Relaxed structures: Fm-3m BaF2(110) on Fm-3m CaSe(100)

4 cells of BaF2(110) on 6 of CaSe(100), with [001] along [001]; the film is strained by +2.0% and −3.8% in the plane and +1.1% along its normal. The learned potential PET-MAD placed the film on the substrate, for up to three pairs of terminations. DFT then relaxed up to 6 Å on each side of the interface, with the rest of the substrate held and the rest of the film rigid, and the same atoms of each slab alone.

The interface (36 Ba, 42 Ca, 72 F and 42 Se atoms), relaxed in r2SCAN+rVV10:
192
Lattice="4.1864 4.1864 0 -12.5591 12.5591 0 0 0 51.2" pbc="T T F"
Se -2.093 2.092 6.525
Se 2.093 2.092 6.525
Se -6.279 6.279 6.525
Se -2.093 6.279 6.525
Se -10.466 10.465 6.525
Se -6.279 10.465 6.525
Ca 0.001 -0.001 6.637
Ca -4.186 4.185 6.637
Ca 0.001 4.185 6.637
Ca -8.372 8.372 6.637
Ca -4.186 8.372 6.637
Ca -8.372 12.558 6.637
Ca -2.093 2.093 9.49
Ca 2.094 2.093 9.49
Se -0.002 4.186 9.531
Se 4.185 4.186 9.531
Ca -6.279 6.279 9.49
Ca -2.093 6.279 9.49
Se -4.188 8.372 9.531
Se -0.002 8.372 9.531
Ca -10.465 10.466 9.49
Ca -6.279 10.466 9.49
Se -8.374 12.559 9.531
Se -4.188 12.559 9.531
Ca 0 0 12.469
Se -2.093 2.093 12.469
Se 2.093 2.093 12.469
Ca -4.186 4.186 12.469
Ca 0 4.186 12.469
Se -6.28 6.28 12.469
Se -2.093 6.279 12.469
Ca -8.373 8.373 12.469
Ca -4.186 8.373 12.469
Se -10.466 10.466 12.469
Se -6.279 10.466 12.469
Ca -8.373 12.559 12.469
Se 0 0 15.429
Ca -2.093 2.093 15.429
Ca 2.093 2.093 15.429
Se -4.186 4.186 15.429
Se 0 4.186 15.429
Ca -6.279 6.28 15.429
Ca -2.093 6.279 15.429
Se -8.373 8.373 15.429
Se -4.186 8.373 15.429
Ca -10.466 10.466 15.429
Ca -6.279 10.466 15.429
Se -8.373 12.559 15.429
Ca 0 0 18.389
Se -2.093 2.093 18.389
Se 2.093 2.093 18.389
Ca -4.186 4.186 18.389
Ca 0 4.186 18.389
Se -6.28 6.28 18.389
Se -2.093 6.279 18.389
Ca -8.373 8.373 18.389
Ca -4.186 8.373 18.389
Se -10.466 10.466 18.389
Se -6.279 10.466 18.389
Ca -8.373 12.559 18.389
Ca -2.054 2.129 21.27
Se 0.043 4.223 21.324
Se -4.143 8.392 21.344
Ca -6.31 10.432 21.27
Se -4.218 12.521 21.326
Se -8.387 16.707 21.345
Se -4.181 4.196 21.379
Ca -6.236 6.304 21.384
Ca -2.086 6.285 21.395
Se -8.378 12.559 21.379
Ca -10.485 14.614 21.384
Ca -6.281 14.65 21.397
Se -1.956 2.21 24.104
Se -6.386 10.339 24.104
Ca 4.026 4.114 24.289
Ca 0.172 4.361 24.275
Ca -4.105 8.542 24.286
Ca -4.35 12.397 24.279
Se -6.145 6.339 24.431
Ca 0.066 8.27 24.365
Ca -8.261 12.502 24.363
Se -10.517 14.528 24.43
Se -2.113 6.309 24.49
Se -10.486 10.495 24.492
F 0.396 4.523 26.461
F -4.507 12.177 26.468
F 3.713 4.34 26.564
F -4.327 8.861 26.559
F -3.716 3.866 26.762
F -8.039 12.102 26.76
Ba -1.215 2.735 27.159
Ba -4.258 6.372 27.196
Ba -6.902 9.606 27.16
Ba -10.539 12.653 27.196
F 0.725 1.794 28.545
F -5.957 7.669 28.545
Ba 2.508 3.602 29.138
Ba -3.579 10.075 29.137
F -0.36 4.261 29.187
Ba -0.521 6.79 29.189
F -3.035 7.379 29.176
F -8.424 8.754 29.19
F -0.996 9.315 29.237
Ba -6.765 13.103 29.188
F -9.292 13.578 29.234
F -7.356 15.617 29.18
F 1.929 6.12 29.358
F -6.098 10.653 29.356
F 3.628 4.667 31.349
F -4.641 8.957 31.349
F 1.565 2.652 31.398
Ba -1.047 3.127 31.395
F -3.675 3.685 31.351
F -1.591 5.795 31.39
Ba -4.199 6.342 31.381
F -6.813 6.833 31.396
Ba -7.287 9.445 31.396
F -9.956 9.989 31.389
F -7.845 12.074 31.351
Ba -10.502 12.597 31.381
F -2.099 2.119 33.59
Ba 2.615 3.692 33.589
F 0.002 4.22 33.589
F -5.238 5.258 33.59
Ba -0.525 6.832 33.589
F -3.138 7.36 33.589
F -8.378 8.398 33.59
Ba -3.665 9.971 33.589
F -6.278 10.5 33.589
F -11.518 11.538 33.59
Ba -6.804 13.111 33.589
F -9.417 13.64 33.589
F -0.521 0.557 35.789
F 1.564 2.642 35.789
Ba -1.048 3.168 35.788
F -3.661 3.697 35.789
F -1.575 5.782 35.789
Ba -4.188 6.308 35.788
F -6.801 6.837 35.789
F -4.715 8.921 35.789
Ba -7.328 9.448 35.788
F -9.941 9.977 35.789
F -7.855 12.061 35.789
Ba -10.468 12.588 35.788
F -2.099 2.119 37.989
Ba 2.615 3.692 37.988
F 0.002 4.22 37.988
F -5.238 5.258 37.989
Ba -0.525 6.832 37.988
F -3.138 7.36 37.988
F -8.378 8.398 37.989
Ba -3.665 9.971 37.988
F -6.278 10.5 37.988
F -11.518 11.538 37.989
Ba -6.804 13.111 37.988
F -9.417 13.64 37.988
F -0.523 0.555 40.205
F 1.57 2.647 40.206
Ba -1.049 3.169 40.179
F -3.662 3.695 40.205
F -1.569 5.787 40.206
Ba -4.188 6.309 40.179
F -6.802 6.835 40.205
F -4.709 8.927 40.206
Ba -7.328 9.449 40.179
F -9.942 9.975 40.205
F -7.849 12.066 40.206
Ba -10.468 12.588 40.179
F -2.087 2.129 42.402
F -0.006 4.212 42.399
F -5.227 5.269 42.402
F -3.145 7.352 42.399
F -8.367 8.409 42.402
F -6.285 10.491 42.399
F -11.506 11.548 42.402
F -9.425 13.631 42.399
Ba 2.616 3.692 42.46
Ba -0.524 6.832 42.46
Ba -3.664 9.972 42.46
Ba -6.804 13.111 42.46
F 1.501 2.575 44.543
Ba -1.046 3.167 44.481
F -1.639 5.715 44.543
Ba -4.186 6.306 44.481
F -4.778 8.854 44.543
Ba -7.326 9.446 44.481
F -7.918 11.994 44.543
Ba -10.466 12.586 44.481
F -0.454 0.619 44.551
F -3.594 3.759 44.551
F -6.734 6.899 44.551
F -9.874 10.038 44.551

The strained slab of Fm-3m BaF2(110) alone (36 Ba and 72 F atoms), relaxed in r2SCAN+rVV10:
108
Lattice="4.1864 4.1864 0 -12.5591 12.5591 0 0 0 30.72" pbc="T T F"
F -0.431 0.598 6.614
F 1.541 2.57 6.617
F -3.571 3.738 6.614
F -1.599 5.71 6.617
F -6.711 6.878 6.614
F -4.739 8.85 6.617
F -9.85 10.017 6.614
F -7.879 11.989 6.617
Ba -1.015 3.154 6.664
Ba -4.155 6.294 6.664
Ba -7.294 9.434 6.664
Ba -10.434 12.573 6.664
Ba 2.648 3.678 8.699
Ba -0.492 6.817 8.699
Ba -3.632 9.957 8.699
Ba -6.771 13.097 8.699
F -2.055 2.115 8.752
F 0.026 4.196 8.752
F -5.195 5.254 8.752
F -3.113 7.336 8.752
F -8.335 8.394 8.752
F -6.253 10.475 8.752
F -11.474 11.534 8.752
F -9.393 13.615 8.752
F 1.6 2.63 10.95
F -1.54 5.77 10.95
F -4.68 8.91 10.95
F -7.82 12.049 10.95
F -0.489 0.541 10.95
Ba -1.015 3.155 10.972
F -3.629 3.681 10.95
Ba -4.155 6.294 10.972
F -6.769 6.821 10.95
Ba -7.295 9.434 10.972
F -9.909 9.96 10.95
Ba -10.435 12.574 10.972
F -2.066 2.105 13.161
Ba 2.647 3.678 13.16
F 0.035 4.206 13.16
F -5.206 5.244 13.161
Ba -0.492 6.818 13.16
F -3.105 7.346 13.16
F -8.346 8.384 13.161
Ba -3.632 9.957 13.16
F -6.245 10.486 13.16
F -11.485 11.524 13.161
Ba -6.772 13.097 13.16
F -9.385 13.626 13.16
F -0.489 0.543 15.359
F 1.597 2.628 15.36
Ba -1.016 3.155 15.359
F -3.629 3.683 15.359
F -1.543 5.768 15.36
Ba -4.155 6.294 15.359
F -6.768 6.823 15.359
F -4.683 8.908 15.36
Ba -7.295 9.434 15.359
F -9.908 9.963 15.359
F -7.822 12.047 15.36
Ba -10.435 12.574 15.359
F -2.066 2.105 17.56
Ba 2.647 3.678 17.559
F 0.035 4.206 17.559
F -5.206 5.244 17.56
Ba -0.492 6.818 17.559
F -3.105 7.346 17.559
F -8.346 8.384 17.56
Ba -3.632 9.957 17.559
F -6.245 10.486 17.559
F -11.485 11.524 17.56
Ba -6.772 13.097 17.559
F -9.385 13.626 17.559
Ba -1.016 3.155 19.75
Ba -4.156 6.295 19.75
Ba -7.296 9.435 19.75
Ba -10.435 12.574 19.75
F -0.49 0.541 19.776
F 1.603 2.633 19.777
F -3.63 3.681 19.776
F -1.537 5.773 19.777
F -6.77 6.821 19.776
F -4.677 8.913 19.777
F -9.909 9.961 19.776
F -7.816 12.053 19.777
F -2.054 2.115 21.973
Ba 2.648 3.678 22.031
F 0.027 4.198 21.97
F -5.194 5.255 21.973
Ba -0.492 6.818 22.031
F -3.113 7.338 21.97
F -8.334 8.395 21.973
Ba -3.631 9.957 22.031
F -6.253 10.477 21.97
F -11.474 11.534 21.973
Ba -6.771 13.097 22.031
F -9.393 13.617 21.97
F -0.422 0.605 24.122
F 1.534 2.561 24.113
Ba -1.014 3.153 24.052
F -3.562 3.745 24.122
F -1.606 5.701 24.113
Ba -4.154 6.293 24.052
F -6.702 6.885 24.122
F -4.746 8.84 24.113
Ba -7.293 9.432 24.052
F -9.841 10.024 24.122
F -7.886 11.98 24.113
Ba -10.433 12.572 24.052
